Relaxed structures: ScPd2Pb

One point defect at a time was put into ScPd2Pb: Sc vacancy; Pb-on-Sc antisite; Sc-on-Pd antisite. The perfect cell has 32 atoms. Its lattice was held, and the atoms relaxed.

A neutral Sc vacancy in ScPd2Pb (Fm-3m), 32-atom cell, relaxed in r2SCAN (VASP):
{"group": "Fm-3m", "cell": {"a": 13.295}, "sites": [["Pb", "8c", 0.25, 0.25, 0.25], ["Pb", "24e", 0, 0, 0.2422], ["Pd", "32f", 0.1236, 0.1236, 0.3764], ["Pd", "32f", 0.1296, 0.1296, 0.1296], ["Sc", "4b", 0, 0, 0.5], ["Sc", "24d", 0, 0.25, 0.25]]}

A neutral Sc vacancy in ScPd2Pb (Fm-3m), 32-atom cell, relaxed in PBEsol (VASP):
{"group": "Fm-3m", "cell": {"a": 13.179}, "sites": [["Pb", "8c", 0.25, 0.25, 0.25], ["Pb", "24e", 0, 0, 0.2425], ["Pd", "32f", 0.1238, 0.1238, 0.3762], ["Pd", "32f", 0.129, 0.129, 0.129], ["Sc", "4b", 0, 0, 0.5], ["Sc", "24d", 0, 0.25, 0.25]]}

A neutral Pb-on-Sc antisite in ScPd2Pb (Fm-3m), 32-atom cell, relaxed in r2SCAN (VASP):
{"group": "Fm-3m", "cell": {"a": 13.295}, "sites": [["Pb", "4a", 0, 0, 0], ["Pb", "8c", 0.25, 0.25, 0.25], ["Pb", "24e", 0, 0, 0.2518], ["Pd", "32f", 0.1257, 0.1257, 0.3743], ["Pd", "32f", 0.1305, 0.1305, 0.1305], ["Sc", "4b", 0, 0, 0.5], ["Sc", "24d", 0, 0.25, 0.25]]}

A neutral Pb-on-Sc antisite in ScPd2Pb (Fm-3m), 32-atom cell, relaxed in PBEsol (VASP):
{"group": "Fm-3m", "cell": {"a": 13.179}, "sites": [["Pb", "4a", 0, 0, 0], ["Pb", "8c", 0.25, 0.25, 0.25], ["Pb", "24e", 0, 0, 0.2517], ["Pd", "32f", 0.1258, 0.1258, 0.3742], ["Pd", "32f", 0.1302, 0.1302, 0.1302], ["Sc", "4b", 0, 0, 0.5], ["Sc", "24d", 0, 0.25, 0.25]]}

A neutral Sc-on-Pd antisite in ScPd2Pb (Fm-3m), 32-atom cell, relaxed in r2SCAN (VASP):
{"group": "F-43m", "cell": {"a": 13.295}, "sites": [["Pb", "16e", 0.1217, 0.1217, 0.3783], ["Pb", "16e", 0.1287, 0.1287, 0.8713], ["Pd", "4b", 0, 0, 0.5], ["Pd", "4c", 0.25, 0.25, 0.25], ["Pd", "4d", 0.25, 0.25, 0.75], ["Pd", "24f", 0, 0, 0.2374], ["Pd", "24g", 0.0046, 0.25, 0.25], ["Sc", "4a", 0, 0, 0], ["Sc", "16e", 0.1251, 0.1251, 0.6251], ["Sc", "16e", 0.1315, 0.1315, 0.1315]]}

A neutral Sc-on-Pd antisite in ScPd2Pb (Fm-3m), 32-atom cell, relaxed in PBEsol (VASP):
{"group": "F-43m", "cell": {"a": 13.179}, "sites": [["Pb", "16e", 0.1223, 0.1223, 0.3777], ["Pb", "16e", 0.1282, 0.1282, 0.8718], ["Pd", "4b", 0, 0, 0.5], ["Pd", "4c", 0.25, 0.25, 0.25], ["Pd", "4d", 0.25, 0.25, 0.75], ["Pd", "24f", 0, 0, 0.2401], ["Pd", "24g", 0.0033, 0.25, 0.25], ["Sc", "4a", 0, 0, 0], ["Sc", "16e", 0.1251, 0.1251, 0.6251], ["Sc", "16e", 0.131, 0.131, 0.131]]}
